Relaxed surfaces of Ti4CN3 (R-3m)

Miller indices refer to the conventional cell with roughly a = 3.0 Å, c = 29.6 Å. A slab's termination, or an adsorbate's site, needn't be the most stable one. Unless it was free, the lattice is the bulk crystal's, which may come from another functional.

A (01-18) slab (5 C, 15 N and 20 Ti atoms), relaxed in r2SCAN:
40
Lattice="3.0079 0 0 0 12.0456 0 0 0 23.2531" pbc="T T F"
N 0 0.05 7.346
N 0 3.026 7.346
N 0 5.974 7.341
C 0 9.057 7.302
Ti 1.504 7.542 7.435
Ti 1.504 1.515 7.508
Ti 1.504 4.515 7.496
Ti 1.504 10.557 7.473
Ti 0 0.041 9.496
N 1.504 1.513 9.517
Ti 0 2.984 9.511
N 1.504 4.503 9.466
Ti 0 6.051 9.528
C 1.504 7.543 9.474
Ti 0 9.037 9.503
N 1.504 10.575 9.489
N 0 0.014 11.627
Ti 1.504 1.501 11.619
N 0 2.994 11.628
Ti 1.504 4.53 11.641
C 0 6.037 11.627
Ti 1.504 7.544 11.612
N 0 9.08 11.625
Ti 1.504 10.573 11.634
Ti 0 6.022 13.725
Ti 0 9.09 13.742
N 1.504 10.561 13.736
N 1.504 1.499 13.764
Ti 0 3.037 13.751
C 1.504 4.531 13.78
N 1.504 7.571 13.787
Ti 0 12.033 13.757
Ti 1.504 10.559 15.745
Ti 1.504 1.517 15.78
Ti 1.504 4.532 15.818
Ti 1.504 7.559 15.757
N 0 6.1 15.913
N 0 9.048 15.907
N 0 12.024 15.907
C 0 3.017 15.951

A (0 1 -1 11) slab (12 C, 36 N and 48 Ti atoms), relaxed in r2SCAN with the first 34 atoms held:
96
Lattice="6.0157 0 0 1.5039 13.7139 0 0 0 25.9155" pbc="T T F"
Ti 1.504 12.75 11.088
Ti 4.512 12.75 11.088
N 1.504 0.507 11.307
N 4.512 0.507 11.307
Ti 3.008 1.979 11.525
Ti 6.016 1.979 11.525
N 1.504 3.457 11.75
N 4.512 3.457 11.75
Ti 3.008 4.975 12.013
Ti 6.016 4.975 12.013
C 1.504 6.457 12.241
C 4.512 6.457 12.241
Ti 3.008 7.939 12.47
Ti 6.016 7.939 12.47
N 1.504 9.457 12.733
N 4.512 9.457 12.733
Ti 3.008 10.935 12.958
Ti 6.016 10.935 12.958
N 1.504 12.407 13.176
N 4.512 12.407 13.176
Ti 1.504 0.165 13.394
Ti 4.512 0.165 13.394
N 3.008 1.643 13.619
N 6.016 1.643 13.619
Ti 1.504 3.16 13.882
Ti 4.512 3.16 13.882
C 3.008 4.643 14.111
C 6.016 4.643 14.111
Ti 1.504 6.125 14.339
Ti 4.512 6.125 14.339
N 3.008 7.643 14.602
N 6.016 7.643 14.602
Ti 1.504 9.121 14.827
Ti 4.512 9.121 14.827
Ti 6.017 3.052 7.45
N 1.412 4.275 7.579
N 4.604 4.275 7.581
Ti 3.009 5.59 7.931
Ti 6.015 5.767 7.984
N 1.51 7.112 8.018
N 4.505 7.113 8.01
Ti 3.008 8.6 8.349
Ti 6.017 8.64 8.355
C 1.505 10.117 8.449
C 4.511 10.119 8.456
Ti 3.005 11.552 8.853
Ti 6.021 11.562 8.856
N 4.512 13.086 8.948
N 1.504 13.064 8.963
Ti 1.52 0.757 9.302
Ti 4.494 0.763 9.305
N 6.016 2.31 9.331
N 3.007 2.276 9.444
Ti 1.557 3.729 9.64
Ti 4.459 3.724 9.631
N 3.007 5.272 9.872
N 6.016 5.302 9.888
Ti 1.514 6.808 10.184
Ti 4.502 6.808 10.181
C 3.008 8.287 10.367
C 6.016 8.29 10.37
Ti 1.506 9.756 10.628
Ti 4.51 9.756 10.627
N 3.007 11.266 10.851
N 6.017 11.267 10.852
N 3.008 10.594 15.03
N 6.016 10.593 15.03
Ti 1.5 12.042 15.249
Ti 4.516 12.048 15.255
N 3.008 13.528 15.493
N 6.015 13.535 15.499
Ti 6.005 1.348 15.724
Ti 3.017 1.354 15.708
C 1.504 2.802 15.973
C 4.513 2.827 16.009
Ti 3.044 4.34 16.241
Ti 5.982 4.338 16.231
N 4.512 5.898 16.441
N 1.504 5.827 16.625
Ti 3.04 7.368 16.587
Ti 5.983 7.374 16.59
N 1.505 8.795 16.958
N 4.512 8.767 16.968
Ti 2.999 10.276 17.01
Ti 6.025 10.285 17.013
N 1.506 11.701 17.379
N 4.51 11.696 17.381
Ti 3.009 13.193 17.471
Ti 6.014 13.223 17.486
C 3.022 0.933 17.886
C 6.002 0.933 17.883
Ti 1.505 2.354 17.968
Ti 4.512 2.479 18.016
N 2.901 3.873 18.339
N 6.123 3.872 18.342
Ti 1.503 5.067 18.48
